Relaxed structures from a DFT study of S substituting for Si at the metastable form of the coincidence interface of C54 TiSi2(001) with N-terminated wurtzite AlN(000-1)

They can include metastable forms and reference structures, such as a clean host or a free molecule. Learned potentials proposed many of the starting structures, and made any amorphous part.

A periodic cell (SSi63Ti32), relaxed in r2SCAN:
96
Lattice="9.5577 0 0 4.7789 8.228 8.5215 4.7789 -8.228 8.5215" pbc="T T T"
Ti 2.376 -0.041 0.207
Ti 7.152 -0.044 0.208
Ti 5.95 -2.106 2.34
Ti 10.738 -2.103 2.331
Si 3.576 -0.771 2.331
Si 8.345 -0.768 2.339
Si 5.955 0.683 2.333
Si 10.739 0.678 2.339
Ti 3.572 2.007 2.329
Ti 8.349 2.008 2.339
Si 9.457 -2.806 4.368
Ti 7.145 -4.145 4.458
Ti 11.896 -4.133 4.538
Si 4.749 -2.819 4.478
Si 7.137 -1.364 4.479
Si 11.937 -1.324 4.451
Ti 4.763 -0.037 4.467
Ti 9.54 -0.047 4.468
Si 7.148 1.292 4.461
Si 11.934 1.295 4.467
Si 4.762 2.741 4.461
Si 9.54 2.736 4.47
Ti 7.148 4.074 4.469
Ti 11.934 4.078 4.46
Ti 5.957 -6.23 6.595
Ti 10.735 -6.14 6.595
Si 8.259 -4.948 6.592
Si 13.213 -4.949 6.598
Si 5.957 -3.429 6.596
S 10.737 -3.397 6.597
Ti 8.396 -2.135 6.588
Ti 13.074 -2.135 6.601
Si 5.957 -0.756 6.595
Si 10.735 -0.687 6.595
Si 8.339 0.688 6.593
Si 13.132 0.686 6.599
Ti 5.956 2.012 6.594
Ti 10.735 2.028 6.595
Si 8.346 3.349 6.597
Si 13.126 3.348 6.593
Si 5.957 4.797 6.596
Si 10.736 4.793 6.596
Ti 8.347 6.127 6.594
Ti 13.124 6.127 6.594
Si 9.549 -6.932 8.715
Si 14.321 -6.945 8.732
Si 7.137 -5.496 8.74
Si 11.957 -5.5 8.744
Ti 9.575 -4.134 8.655
Ti 14.326 -4.145 8.735
Si 7.164 -2.819 8.712
Si 14.333 -1.364 8.713
Si 9.532 -1.323 8.741
Ti 7.15 -0.037 8.726
Ti 11.931 -0.047 8.724
Si 9.537 1.296 8.722
Si 14.322 1.292 8.728
Si 7.15 2.74 8.731
Si 11.93 2.736 8.722
Ti 9.538 4.077 8.733
Ti 14.323 4.073 8.723
Si 7.152 5.405 8.727
Si 11.921 5.414 8.718
Si 14.319 6.845 8.727
Si 9.542 6.857 8.728
Si 12.014 -2.806 8.822
Si 10.733 -4.882 10.844
Si 8.358 -3.438 10.836
Ti 15.521 -2.105 10.849
Si 13.096 4.772 10.82
Si 15.518 -4.881 10.86
Si 13.154 -3.455 10.894
Ti 10.732 -2.102 10.858
Si 8.338 -0.771 10.859
Si 13.127 -0.767 10.851
Si 10.732 0.677 10.853
Si 15.516 0.683 10.859
Ti 8.34 2.007 10.861
Ti 13.121 2.008 10.85
Si 10.734 3.347 10.851
Si 15.518 3.345 10.867
Si 8.334 4.789 10.878
Si 9.541 -2.823 12.984
Si 14.329 -2.814 12.993
Si 11.93 -1.382 12.985
Si 16.707 -1.37 12.985
Ti 9.538 -0.042 12.985
Ti 14.319 -0.045 12.984
Si 11.928 1.282 12.979
Si 16.7 1.296 12.996
Si 9.554 2.732 12.973
Si 14.293 2.728 12.97
Si 10.736 -0.77 15.116
Si 15.514 -0.754 15.116
Si 13.129 0.67 15.114
Si 17.901 0.669 15.121

A periodic cell (Al36N36SSi53Ti27), relaxed in r2SCAN with the first 30 atoms held:
153
Lattice="9.5153 0 0 4.7153 8.2648 0 0.8578 1.5843 25.1035" pbc="T T T"
N 3.264 2.288 20.747
N 4.846 5.055 20.742
N 11.171 5.067 20.727
N 8.016 5.071 20.821
N 9.573 7.799 20.839
N 6.41 7.801 20.876
N 6.425 2.31 20.958
N 9.617 2.317 20.951
N 12.746 7.788 20.97
Al 4.761 3.267 21.393
Al 11.278 3.281 21.377
Al 6.401 5.943 21.395
Al 12.765 5.861 21.38
Al 9.617 5.959 21.353
Al 7.999 8.756 21.404
Al 8.016 3.275 21.486
Al 11.121 8.715 21.503
Al 14.354 8.726 21.539
Si 3.304 4.128 23.579
Ti 5.778 2.685 23.942
Si 5.774 5.519 23.864
Si 10.285 5.495 23.869
Si 7.996 9.505 23.86
Ti 10.445 2.698 23.997
Si 8.1 3.957 23.974
Ti 8.064 6.863 24.004
Ti 12.829 6.898 23.989
Si 5.597 8.288 24.005
Si 10.604 8.311 23.977
Si 12.884 9.576 24.112
Si 3.65 1.876 0.908
Ti 10.851 3.262 0.854
Si 1.407 0.537 0.956
Si 6.11 0.527 1.003
Si 8.457 1.872 1.007
Ti 6.09 3.274 0.961
Si 3.744 4.658 0.957
Si 8.508 4.666 0.965
Si 6.026 6.014 0.988
Si 10.803 6.008 1.008
Ti 8.438 7.401 0.951
Ti 13.212 7.398 1.099
Si 3.779 0.571 3.079
Si 8.525 0.571 3.139
Si 1.311 1.911 3.076
Si 6.07 1.903 3.113
Ti 3.726 3.278 3.097
Ti 8.476 3.3 3.109
Si 10.889 4.644 3.081
Si 6.133 4.678 3.105
Si 3.68 5.99 3.149
Si 8.433 6.036 3.107
Ti 6.077 7.427 3.105
Ti 10.845 7.415 3.131
Ti 2.573 1.289 5.225
Ti 7.335 1.293 5.231
Si 4.969 2.675 5.227
Si 9.737 2.683 5.216
Si 2.532 4.039 5.239
Si 7.293 4.036 5.231
Ti 4.939 5.412 5.24
Ti 9.696 5.412 5.227
Si 7.34 6.816 5.227
Si 4.893 8.147 5.221
Si 9.639 8.152 5.238
Si 12.091 6.791 5.258
Ti 9.755 1.278 7.317
Si 7.348 2.691 7.33
Si 4.911 4.03 7.336
Si 4.956 6.859 7.349
Si 12.07 8.168 7.332
Ti 4.964 1.286 7.363
Si 2.577 2.712 7.354
Si 9.695 4.053 7.376
Ti 7.304 5.446 7.365
Ti 12.079 5.446 7.435
Si 9.704 6.827 7.371
Si 7.284 8.166 7.377
Si 8.607 2.039 9.339
Si 3.663 2.003 9.389
Ti 6.187 3.521 9.46
Ti 10.967 3.565 9.546
Si 8.57 4.768 9.458
Si 6.065 6.275 9.484
Si 10.882 6.34 9.526
Si 10.938 8.846 9.464
Si 3.965 4.853 9.563
Ti 8.447 7.473 9.591
Ti 13.297 7.606 9.579
Si 6.17 8.808 9.587
S 6.14 1.95 11.231
Ti 4.106 3.197 11.548
Ti 8.279 3.196 11.518
Si 7.043 5.531 11.533
Si 12.466 5.87 11.503
Ti 9.618 5.679 11.588
Si 7.896 8.933 11.691
Si 14.228 8.981 11.694
Si 1.5 2.624 11.831
N 6.427 5.864 13.331
N 12.723 5.859 13.359
N 4.743 3.153 13.526
N 7.959 8.616 13.501
N 14.299 8.579 13.48
N 8 3.1 13.577
N 11.134 3.061 13.607
N 9.608 5.878 13.567
N 11.126 8.626 13.754
Al 6.384 2.183 14.008
Al 8.009 4.927 14.022
Al 4.83 4.974 13.973
Al 6.379 7.671 14.002
Al 12.67 7.719 14.02
Al 3.243 2.181 14.124
Al 9.517 2.159 14.12
Al 11.169 4.936 14.061
Al 9.592 7.723 14.066
N 4.825 5.009 15.886
N 7.978 4.979 15.932
N 11.183 4.971 15.946
N 6.379 7.727 15.905
N 12.768 7.71 15.938
N 3.239 2.211 15.993
N 9.571 2.195 15.995
N 6.406 2.26 15.952
N 9.52 7.725 15.976
Al 11.147 8.666 16.396
Al 7.978 3.144 16.506
Al 11.156 3.131 16.503
Al 4.844 3.161 16.469
Al 6.41 5.91 16.483
Al 9.562 5.907 16.469
Al 12.764 5.917 16.492
Al 7.96 8.633 16.512
Al 14.312 8.632 16.534
N 4.849 3.184 18.37
N 8.009 3.173 18.429
N 11.163 3.17 18.386
N 6.418 5.945 18.371
N 9.577 5.932 18.363
N 12.761 5.946 18.376
N 7.968 8.673 18.397
N 11.167 8.693 18.391
N 14.321 8.683 18.446
Al 3.256 2.259 18.882
Al 4.835 5.021 18.889
Al 8.002 5.023 18.925
Al 11.166 5.022 18.867
Al 9.578 7.773 18.918
Al 6.421 2.259 18.972
Al 9.597 2.263 18.997
Al 6.398 7.769 18.978
Al 12.732 7.771 18.994

A periodic cell (Al36N36SSi53Ti27), relaxed in r2SCAN with the first 30 atoms held:
153
Lattice="9.5153 0 0 4.7153 8.2648 0 0.8578 1.5843 25.1035" pbc="T T T"
N 3.264 2.288 20.747
N 4.846 5.055 20.742
N 11.171 5.067 20.727
N 8.016 5.071 20.821
N 9.573 7.799 20.839
N 6.41 7.801 20.876
N 6.425 2.31 20.958
N 9.617 2.317 20.951
N 12.746 7.788 20.97
Al 4.761 3.267 21.393
Al 11.278 3.281 21.377
Al 6.401 5.943 21.395
Al 12.765 5.861 21.38
Al 9.617 5.959 21.353
Al 7.999 8.756 21.404
Al 8.016 3.275 21.486
Al 11.121 8.715 21.503
Al 14.354 8.726 21.539
Si 3.304 4.128 23.579
Ti 5.778 2.685 23.942
Si 5.774 5.519 23.864
Si 10.285 5.495 23.869
Si 7.996 9.505 23.86
Ti 10.445 2.698 23.997
Si 8.1 3.957 23.974
Ti 8.064 6.863 24.004
Ti 12.829 6.898 23.989
Si 5.597 8.288 24.005
Si 10.604 8.311 23.977
Si 12.884 9.576 24.112
Si 3.62 1.812 0.908
Ti 10.82 3.2 0.856
Si 1.376 0.471 0.967
Si 6.078 0.462 1.012
Si 8.422 1.806 1.015
Ti 6.054 3.208 0.97
Si 3.712 4.597 0.962
Si 8.475 4.602 0.974
Si 10.768 5.94 1.006
Si 5.991 5.95 0.994
Ti 8.404 7.333 0.953
Ti 13.177 7.332 1.108
Si 3.728 0.492 3.084
Si 1.266 1.831 3.083
Si 6.031 1.822 3.129
Ti 3.685 3.193 3.1
Ti 8.432 3.219 3.125
Si 6.075 4.603 3.119
Si 10.849 4.561 3.081
Si 8.375 5.957 3.104
Ti 10.797 7.33 3.133
Ti 6.024 7.351 3.125
Si 8.471 0.491 3.165
Si 3.632 5.904 3.157
Ti 2.505 1.155 5.235
Si 9.673 2.533 5.25
Si 2.459 3.878 5.224
Si 7.219 3.934 5.218
Ti 9.62 5.278 5.212
Si 9.551 8.022 5.229
Ti 7.255 1.156 5.271
Si 4.898 2.543 5.252
Ti 4.86 5.291 5.271
Si 7.262 6.698 5.252
Si 12.029 6.677 5.25
Si 4.808 8.039 5.272
Si 7.201 2.61 7.307
Si 9.622 3.95 7.338
Ti 4.908 1.117 7.38
Si 2.533 2.547 7.369
Si 4.828 3.886 7.391
Ti 7.196 5.303 7.384
Ti 12.03 5.277 7.354
Si 4.861 6.745 7.391
Si 9.633 6.667 7.353
Si 7.188 8.021 7.395
Si 11.915 7.974 7.399
Ti 9.66 1.165 7.467
Si 3.715 1.9 9.417
S 8.414 1.876 9.406
Si 8.504 4.723 9.441
Si 10.855 5.954 9.431
Ti 6.146 3.219 9.543
Ti 10.736 3.161 9.48
Si 3.808 4.687 9.507
Si 5.937 6.1 9.541
Ti 8.326 7.287 9.589
Si 10.64 8.482 9.586
Ti 13.117 7.481 9.661
Si 6.122 8.594 9.786
Ti 4.151 3.199 11.474
Ti 8.331 3.188 11.514
Ti 9.642 5.644 11.544
Si 6.928 0.931 11.603
Si 6.994 5.412 11.558
Si 8.084 8.947 11.594
Si 9.376 0.792 11.662
Si 12.379 5.598 11.694
Si 11.18 3.509 11.927
N 6.437 5.893 13.331
N 11.195 8.743 13.346
N 7.985 8.681 13.438
N 14.361 8.674 13.436
N 4.805 3.196 13.488
N 12.768 5.964 13.491
N 8.046 3.172 13.58
N 9.609 5.991 13.584
N 11.153 3.189 13.704
Al 6.42 7.717 13.945
Al 6.419 2.327 13.996
Al 4.846 5.016 13.979
Al 8.043 5.009 14.01
Al 9.605 7.805 13.982
Al 12.757 7.784 13.998
Al 9.576 2.24 14.105
Al 3.262 2.258 14.054
Al 11.161 5.075 14.105
N 6.432 2.275 15.912
N 4.846 5.049 15.898
N 8.002 5.037 15.928
N 6.403 7.775 15.866
N 9.602 7.832 15.896
N 12.748 7.81 15.896
N 9.597 2.245 15.984
N 3.263 2.262 15.95
N 11.191 5.05 15.986
Al 9.583 5.984 16.45
Al 4.856 3.198 16.456
Al 8.01 3.195 16.49
Al 11.183 3.19 16.478
Al 6.428 5.958 16.472
Al 12.779 5.979 16.474
Al 7.99 8.696 16.469
Al 11.173 8.732 16.507
Al 14.338 8.692 16.516
N 9.582 5.985 18.348
N 4.866 3.206 18.358
N 8.018 3.203 18.415
N 11.18 3.202 18.372
N 6.429 5.978 18.363
N 12.778 5.993 18.364
N 7.986 8.7 18.364
N 11.179 8.728 18.423
N 14.334 8.711 18.429
Al 3.266 2.284 18.879
Al 4.846 5.05 18.882
Al 8.012 5.056 18.919
Al 11.177 5.057 18.854
Al 9.578 7.802 18.938
Al 6.434 2.3 18.995
Al 9.612 2.293 18.991
Al 6.412 7.795 18.972
Al 12.757 7.796 19.015

A periodic cell (Al36N36SSi53Ti27), relaxed in r2SCAN with the first 30 atoms held:
153
Lattice="9.5153 0 0 4.7153 8.2648 0 0.8578 1.5843 25.1035" pbc="T T T"
N 3.264 2.288 20.747
N 4.846 5.055 20.742
N 11.171 5.067 20.727
N 8.016 5.071 20.821
N 9.573 7.799 20.839
N 6.41 7.801 20.876
N 6.425 2.31 20.958
N 9.617 2.317 20.951
N 12.746 7.788 20.97
Al 4.761 3.267 21.393
Al 11.278 3.281 21.377
Al 6.401 5.943 21.395
Al 12.765 5.861 21.38
Al 9.617 5.959 21.353
Al 7.999 8.756 21.404
Al 8.016 3.275 21.486
Al 11.121 8.715 21.503
Al 14.354 8.726 21.539
Si 3.304 4.128 23.579
Ti 5.778 2.685 23.942
Si 5.774 5.519 23.864
Si 10.285 5.495 23.869
Si 7.996 9.505 23.86
Ti 10.445 2.698 23.997
Si 8.1 3.957 23.974
Ti 8.064 6.863 24.004
Ti 12.829 6.898 23.989
Si 5.597 8.288 24.005
Si 10.604 8.311 23.977
Si 12.884 9.576 24.112
Si 3.613 1.77 0.904
Ti 10.81 3.159 0.853
Si 1.365 0.427 0.96
Si 6.065 0.417 1.005
Si 8.412 1.764 1.012
Ti 6.043 3.165 0.963
Si 3.703 4.554 0.952
Si 8.464 4.556 0.97
Si 5.982 5.903 0.991
Si 10.758 5.896 1
Ti 8.392 7.289 0.951
Ti 13.165 7.288 1.099
Si 3.735 0.435 3.082
Si 8.485 0.433 3.148
Si 1.28 1.776 3.077
Si 6.04 1.766 3.112
Ti 3.7 3.137 3.085
Ti 8.445 3.163 3.12
Si 6.096 4.545 3.112
Si 10.865 4.506 3.073
Si 3.644 5.846 3.139
Si 8.393 5.902 3.1
Ti 6.04 7.297 3.111
Ti 10.808 7.279 3.119
Ti 2.499 1.065 5.234
Ti 7.261 1.065 5.239
Si 4.905 2.444 5.236
Si 9.669 2.437 5.245
Si 2.467 3.772 5.211
Si 7.216 3.809 5.226
Ti 9.629 5.182 5.199
Si 7.264 6.598 5.232
Si 12.023 6.6 5.219
Si 9.561 7.947 5.223
Ti 4.862 5.188 5.252
Si 4.819 7.944 5.253
Si 7.311 2.451 7.326
Ti 12.037 5.189 7.289
Si 9.66 6.566 7.293
Ti 4.909 1.037 7.409
Ti 9.711 1.048 7.417
Si 2.567 2.453 7.395
Si 4.872 3.784 7.354
Si 9.644 3.821 7.364
Ti 7.247 5.208 7.357
Si 4.866 6.615 7.362
Si 7.218 7.916 7.354
Si 12.013 7.919 7.392
Si 10.856 5.856 9.348
Si 8.415 1.802 9.383
Si 3.693 4.543 9.393
Ti 8.441 7.242 9.434
Ti 6.108 3.045 9.471
Si 8.556 4.624 9.451
Si 6.038 6.008 9.476
Si 10.808 8.474 9.499
Si 3.72 1.765 9.579
Ti 10.807 3.075 9.56
Ti 13.149 7.306 9.68
Si 6.087 8.501 9.784
S 6.236 4.652 11.284
Ti 8.233 3.237 11.54
Ti 4.229 3.306 11.513
Ti 9.698 5.747 11.506
Si 8.147 8.553 11.521
Si 9.356 0.812 11.593
Si 6.93 0.944 11.564
Si 12.468 5.686 11.738
Si 11.195 3.67 11.928
N 7.957 8.778 13.326
N 11.182 8.795 13.351
N 14.334 8.78 13.406
N 4.767 3.217 13.536
N 9.553 6.035 13.532
N 12.742 6.022 13.536
N 8.022 3.273 13.562
N 11.15 3.262 13.688
N 6.39 6.01 13.895
Al 6.402 2.376 14.017
Al 6.374 7.812 14.019
Al 9.586 7.859 13.969
Al 12.754 7.852 14.011
Al 3.232 2.318 14.1
Al 9.558 2.326 14.109
Al 4.83 5.073 14.072
Al 7.966 5.111 14.097
Al 11.124 5.145 14.127
N 6.422 2.321 15.926
N 6.384 7.928 15.934
N 9.57 7.876 15.884
N 12.74 7.861 15.911
N 3.239 2.301 15.973
N 9.575 2.308 15.983
N 4.761 5.05 15.988
N 8.037 5.054 16.002
N 11.16 5.105 15.999
Al 6.399 6.017 16.32
Al 4.834 3.231 16.491
Al 8.001 3.238 16.526
Al 11.16 3.24 16.496
Al 9.567 6.026 16.491
Al 12.75 6.022 16.505
Al 7.972 8.751 16.515
Al 11.157 8.772 16.508
Al 14.319 8.765 16.549
N 6.416 6.012 18.315
N 4.858 3.218 18.384
N 8.007 3.222 18.44
N 11.17 3.23 18.384
N 9.579 6.021 18.376
N 12.757 6.027 18.39
N 7.989 8.729 18.395
N 11.167 8.752 18.425
N 14.316 8.749 18.454
Al 3.259 2.308 18.889
Al 4.849 5.082 18.858
Al 7.986 5.091 18.898
Al 11.168 5.084 18.865
Al 6.425 2.319 19.002
Al 9.602 2.32 19.005
Al 6.401 7.806 18.955
Al 9.573 7.828 18.951
Al 12.745 7.822 19.022

A periodic cell (Al36N36SSi53Ti27), relaxed in r2SCAN with the first 30 atoms held:
153
Lattice="9.5153 0 0 4.7153 8.2648 0 0.8578 1.5843 25.1035" pbc="T T T"
N 3.264 2.288 20.747
N 4.846 5.055 20.742
N 11.171 5.067 20.727
N 8.016 5.071 20.821
N 9.573 7.799 20.839
N 6.41 7.801 20.876
N 6.425 2.31 20.958
N 9.617 2.317 20.951
N 12.746 7.788 20.97
Al 4.761 3.267 21.393
Al 11.278 3.281 21.377
Al 6.401 5.943 21.395
Al 12.765 5.861 21.38
Al 9.617 5.959 21.353
Al 7.999 8.756 21.404
Al 8.016 3.275 21.486
Al 11.121 8.715 21.503
Al 14.354 8.726 21.539
Si 3.304 4.128 23.579
Ti 5.778 2.685 23.942
Si 5.774 5.519 23.864
Si 10.285 5.495 23.869
Si 7.996 9.505 23.86
Ti 10.445 2.698 23.997
Si 8.1 3.957 23.974
Ti 8.064 6.863 24.004
Ti 12.829 6.898 23.989
Si 5.597 8.288 24.005
Si 10.604 8.311 23.977
Si 12.884 9.576 24.112
Si 3.624 1.81 0.908
Ti 10.825 3.2 0.856
Si 1.379 0.471 0.965
Si 6.083 0.462 1.011
Si 8.426 1.809 1.016
Ti 6.058 3.207 0.967
Si 3.718 4.599 0.96
Si 8.478 4.599 0.973
Si 5.994 5.946 0.996
Si 10.775 5.946 1.004
Ti 8.407 7.333 0.955
Ti 13.182 7.335 1.104
Si 3.745 0.489 3.086
Si 1.281 1.834 3.083
Si 6.044 1.819 3.126
Ti 3.705 3.191 3.095
Ti 8.447 3.219 3.129
Si 6.104 4.598 3.119
Si 10.853 4.565 3.074
Si 3.648 5.909 3.148
Si 8.398 5.953 3.107
Ti 6.043 7.349 3.118
Ti 10.813 7.334 3.137
Si 8.488 0.493 3.16
Ti 2.523 1.149 5.232
Si 9.681 2.532 5.25
Si 2.482 3.915 5.186
Si 7.234 3.897 5.25
Ti 9.637 5.277 5.22
Si 7.289 6.683 5.24
Si 12.04 6.679 5.25
Si 9.573 8.027 5.25
Ti 7.273 1.157 5.264
Si 4.927 2.545 5.254
Ti 4.883 5.286 5.254
Si 4.834 8.034 5.251
Si 2.537 2.608 7.281
Ti 12.045 5.267 7.345
Ti 4.918 1.136 7.436
Ti 9.73 1.151 7.409
Si 7.278 2.546 7.381
Si 4.892 3.925 7.363
Si 9.619 3.918 7.376
Ti 7.246 5.305 7.384
Si 4.902 6.728 7.383
Si 9.653 6.67 7.35
Si 7.186 7.974 7.364
Si 12.027 8.014 7.397
S 3.74 1.872 9.409
Si 8.453 1.882 9.398
Si 10.847 5.937 9.423
Ti 6.089 3.203 9.545
Ti 10.9 3.159 9.477
Si 8.504 4.646 9.461
Si 3.849 4.761 9.514
Si 5.998 6.088 9.527
Si 10.826 8.446 9.54
Ti 8.371 7.361 9.568
Ti 13.143 7.392 9.686
Si 6.012 8.564 9.769
Ti 4.095 3.137 11.439
Ti 9.63 5.673 11.546
Si 9.351 0.816 11.638
Si 6.931 0.983 11.57
Ti 8.326 3.225 11.556
Si 6.983 5.427 11.576
Si 8.017 8.925 11.648
Si 12.385 5.587 11.709
Si 11.124 3.544 11.934
N 6.412 5.897 13.339
N 11.175 8.755 13.341
N 4.771 3.19 13.45
N 14.341 8.687 13.426
N 12.752 5.967 13.499
N 7.951 8.666 13.477
N 8.027 3.184 13.619
N 9.596 6.001 13.591
N 11.151 3.19 13.699
Al 6.397 2.328 13.99
Al 4.824 5.008 13.972
Al 8.028 5.022 14.02
Al 6.383 7.716 13.965
Al 9.594 7.813 13.99
Al 12.735 7.798 13.987
Al 9.564 2.244 14.107
Al 3.245 2.251 14.067
Al 11.146 5.08 14.111
N 6.411 2.278 15.91
N 4.833 5.043 15.894
N 7.989 5.046 15.937
N 6.381 7.775 15.88
N 9.589 7.835 15.904
N 12.735 7.814 15.893
N 9.588 2.248 15.987
N 3.252 2.265 15.957
N 11.177 5.051 15.989
Al 4.844 3.199 16.465
Al 7.996 3.198 16.48
Al 11.171 3.192 16.484
Al 6.412 5.957 16.476
Al 9.571 5.988 16.455
Al 12.768 5.982 16.47
Al 7.975 8.695 16.471
Al 11.161 8.736 16.506
Al 14.321 8.695 16.52
N 4.858 3.207 18.363
N 8.01 3.204 18.411
N 11.173 3.203 18.376
N 6.42 5.978 18.366
N 9.576 5.987 18.352
N 12.771 5.995 18.362
N 7.978 8.701 18.367
N 11.173 8.73 18.423
N 14.325 8.713 18.433
Al 3.259 2.284 18.88
Al 4.838 5.051 18.883
Al 8.006 5.056 18.918
Al 11.171 5.059 18.854
Al 9.572 7.803 18.938
Al 6.429 2.301 18.994
Al 9.604 2.295 18.99
Al 6.404 7.796 18.972
Al 12.749 7.798 19.015

A periodic cell (Al36N36SSi53Ti27), relaxed in r2SCAN with the first 30 atoms held:
153
Lattice="9.5153 0 0 4.7153 8.2648 0 0.8578 1.5843 25.1035" pbc="T T T"
N 3.264 2.288 20.747
N 4.846 5.055 20.742
N 11.171 5.067 20.727
N 8.016 5.071 20.821
N 9.573 7.799 20.839
N 6.41 7.801 20.876
N 6.425 2.31 20.958
N 9.617 2.317 20.951
N 12.746 7.788 20.97
Al 4.761 3.267 21.393
Al 11.278 3.281 21.377
Al 6.401 5.943 21.395
Al 12.765 5.861 21.38
Al 9.617 5.959 21.353
Al 7.999 8.756 21.404
Al 8.016 3.275 21.486
Al 11.121 8.715 21.503
Al 14.354 8.726 21.539
Si 3.304 4.128 23.579
Ti 5.778 2.685 23.942
Si 5.774 5.519 23.864
Si 10.285 5.495 23.869
Si 7.996 9.505 23.86
Ti 10.445 2.698 23.997
Si 8.1 3.957 23.974
Ti 8.064 6.863 24.004
Ti 12.829 6.898 23.989
Si 5.597 8.288 24.005
Si 10.604 8.311 23.977
Si 12.884 9.576 24.112
Ti 10.81 3.182 0.848
Si 3.61 1.797 0.898
Ti 8.392 7.311 0.948
Si 6.065 0.441 1.006
Si 1.364 0.452 0.959
Si 8.413 1.788 1.01
Ti 6.043 3.188 0.964
Si 3.702 4.575 0.959
Si 8.465 4.576 0.97
Si 5.98 5.922 0.99
Si 10.759 5.919 1
Ti 13.167 7.31 1.102
Si 3.717 0.462 3.072
Si 1.245 1.812 3.062
Si 6.012 1.796 3.116
Ti 3.67 3.165 3.094
Ti 8.412 3.197 3.121
Si 10.836 4.538 3.07
Si 6.068 4.574 3.12
Si 3.623 5.879 3.149
Si 8.37 5.93 3.097
Ti 6.015 7.324 3.103
Ti 10.785 7.307 3.119
Si 8.457 0.464 3.151
Ti 2.478 1.122 5.199
Ti 7.237 1.123 5.247
Si 4.883 2.5 5.247
Si 9.647 2.503 5.226
Si 2.436 3.842 5.213
Ti 9.6 5.23 5.201
Si 7.241 6.643 5.228
Si 11.996 6.64 5.234
Si 4.803 7.988 5.234
Si 9.533 7.985 5.216
Si 7.191 3.86 5.251
Ti 4.839 5.236 5.264
Ti 12.008 5.24 7.322
Si 9.636 6.612 7.306
Si 7.127 7.998 7.312
Ti 4.856 1.078 7.384
Ti 9.633 1.113 7.359
Si 2.503 2.507 7.363
Si 7.227 2.504 7.372
Si 4.83 3.828 7.396
Si 9.595 3.863 7.369
Ti 7.186 5.275 7.388
Si 4.818 6.686 7.383
Si 11.956 7.975 7.376
Si 8.408 1.847 9.383
Si 10.807 5.907 9.381
Ti 8.312 7.241 9.417
Si 3.589 1.813 9.456
Si 3.747 4.626 9.476
Si 8.474 4.619 9.471
Si 10.712 8.504 9.52
Ti 10.773 3.114 9.569
Ti 6.09 3.178 9.582
Si 5.924 6.071 9.554
Si 5.976 8.607 9.576
Ti 13.055 7.359 9.672
S 9.08 8.186 11.366
Ti 4.154 3.214 11.506
Si 9.382 0.793 11.586
Si 6.955 0.941 11.594
Ti 8.286 3.213 11.556
Si 6.893 5.36 11.601
Ti 9.61 5.75 11.562
Si 12.472 5.632 11.759
Si 11.183 3.625 11.958
N 6.432 5.921 13.345
N 14.378 8.728 13.385
N 11.252 8.783 13.371
N 4.798 3.202 13.497
N 12.77 6 13.545
N 8.056 3.202 13.608
N 9.609 5.993 13.619
N 11.171 3.243 13.71
N 7.98 8.756 13.908
Al 6.427 2.336 14.024
Al 4.846 5.03 14.01
Al 6.44 7.785 13.988
Al 12.782 7.835 14.022
Al 9.592 7.856 13.991
Al 9.6 2.27 14.124
Al 8.044 5.04 14.053
Al 3.262 2.289 14.174
Al 11.16 5.115 14.166
N 6.433 2.295 15.936
N 4.85 5.058 15.922
N 6.335 7.761 15.922
N 9.662 7.818 15.944
N 12.764 7.837 15.918
N 9.609 2.267 16
N 7.999 5.059 15.961
N 11.194 5.073 16.032
N 3.264 2.356 16.052
Al 7.992 8.709 16.315
Al 4.867 3.227 16.504
Al 8.014 3.212 16.503
Al 11.182 3.224 16.531
Al 6.417 5.975 16.502
Al 9.589 6.009 16.482
Al 12.789 6.004 16.491
Al 11.183 8.742 16.527
Al 14.337 8.708 16.55
N 7.986 8.707 18.322
N 4.88 3.22 18.395
N 8.021 3.212 18.429
N 11.171 3.217 18.412
N 6.43 5.981 18.39
N 9.581 5.99 18.377
N 12.782 6.006 18.382
N 11.188 8.742 18.447
N 14.331 8.729 18.458
Al 3.268 2.276 18.854
Al 4.849 5.06 18.89
Al 8.013 5.063 18.921
Al 11.177 5.071 18.858
Al 9.565 7.82 18.914
Al 6.44 2.308 18.998
Al 9.611 2.303 19
Al 6.428 7.812 18.951
Al 12.759 7.808 19.02
